Relaxed crystal structures

Ba5Co2N4 (P4/ncc), relaxed in r2SCAN:
{"group": "P4/ncc", "origin": 2, "cell": {"a": 9.274, "c": 12.551}, "sites": [["Ba", "4c", 0.25, 0.25, 0.3394], ["Ba", "16g", 0.6301, 0.4228, 0.3986], ["Co", "8f", 0.4079, 0.5921, 0.25], ["N", "16g", 0.3528, 0.542, 0.3812]]}

BaCoN (Pnma), relaxed in r2SCAN:
{"group": "Pnma", "cell": {"a": 9.792, "b": 22.627, "c": 5.4}, "sites": [["Ba", "8d", 0.6803, 0.0497, -0.0155], ["Ba", "8d", 0.0327, 0.1507, 0.0184], ["Ba", "4c", 0.3704, 0.25, 0.0402], ["Co", "4a", 0, 0, 0], ["Co", "8d", 0.8623, 0.096, 0.472], ["Co", "8d", 0.7231, 0.1956, 0.9178], ["N", "8d", 0.9331, 0.0489, 0.2346], ["N", "8d", 0.7932, 0.1431, 0.7034], ["N", "4c", 0.6512, 0.25, 0.1231]]}

NaBa2CoN2 (P42/mnm), relaxed in r2SCAN:
{"group": "P4_2/mnm", "cell": {"a": 5.85, "c": 7.629}, "sites": [["Ba", "4d", 0, 0.5, 0.25], ["Na", "2b", 0, 0, 0.5], ["Co", "2a", 0, 0, 0], ["N", "4f", 0.215, 0.215, 0]]}

Ba3Yb2Co2N4 (Pccn), relaxed in r2SCAN:
{"group": "Pccn", "cell": {"a": 8.941, "b": 8.476, "c": 12.139}, "sites": [["Ba", "4c", 0.25, 0.25, 0.346], ["Ba", "8e", 0.6363, 0.4442, 0.395], ["Yb", "8e", 0.0841, 0.6323, 0.4088], ["Co", "8e", 0.4094, 0.6024, 0.2426], ["N", "8e", 0.3404, 0.5831, 0.3814], ["N", "8e", 0.9592, 0.3791, 0.4004]]}

Ba4CaCo2N4 (P21/c), relaxed in r2SCAN:
{"group": "P2_1/c", "cell": {"a": 9.098, "b": 9.07, "c": 12.452, "beta": 89.89}, "sites": [["Ba", "4e", 0.253, 0.2722, 0.3392], ["Ba", "4e", 0.6402, 0.4331, 0.3988], ["Ba", "4e", 0.8771, 0.0851, 0.3952], ["Ba", "4e", 0.4081, 0.869, 0.3987], ["Ca", "4e", 0.0791, 0.6223, 0.4093], ["Co", "4e", 0.4066, 0.5955, 0.25], ["Co", "4e", 0.0753, 0.8916, 0.2464], ["N", "4e", 0.3414, 0.5467, 0.3819], ["N", "4e", 0.1167, 0.8955, 0.3858], ["N", "4e", 0.9633, 0.377, 0.3945], ["N", "4e", 0.5423, 0.1537, 0.3813]]}

Ba4SrCo2N4 (P21/c), relaxed in r2SCAN:
{"group": "P2_1/c", "cell": {"a": 9.214, "b": 9.11, "c": 12.529, "beta": 89.92}, "sites": [["Ba", "4e", 0.2505, 0.2587, 0.3401], ["Ba", "4e", 0.6348, 0.428, 0.3982], ["Ba", "4e", 0.8722, 0.079, 0.3981], ["Ba", "4e", 0.4185, 0.8675, 0.3987], ["Sr", "4e", 0.0795, 0.6272, 0.4024], ["Co", "4e", 0.4059, 0.5916, 0.2503], ["Co", "4e", 0.0833, 0.8998, 0.2463], ["N", "4e", 0.3482, 0.5418, 0.3821], ["N", "4e", 0.1359, 0.93, 0.3813], ["N", "4e", 0.9612, 0.3632, 0.39], ["N", "4e", 0.5424, 0.1493, 0.3804]]}

Ba3Sr2Co2N4 (P21/c), relaxed in r2SCAN:
{"group": "P2_1/c", "cell": {"a": 8.999, "b": 9.06, "c": 12.534, "beta": 90.15}, "sites": [["Ba", "4e", 0.2538, 0.2538, 0.3402], ["Sr", "4e", 0.63, 0.4225, 0.403], ["Ba", "4e", 0.8678, 0.0803, 0.397], ["Ba", "4e", 0.4255, 0.8653, 0.399], ["Sr", "4e", 0.0818, 0.6261, 0.4024], ["Co", "4e", 0.4123, 0.5913, 0.2553], ["Co", "4e", 0.0952, 0.9056, 0.2465], ["N", "4e", 0.3588, 0.5401, 0.3881], ["N", "4e", 0.1387, 0.9313, 0.3838], ["N", "4e", 0.9398, 0.3705, 0.3914], ["N", "4e", 0.5433, 0.1521, 0.3767]]}
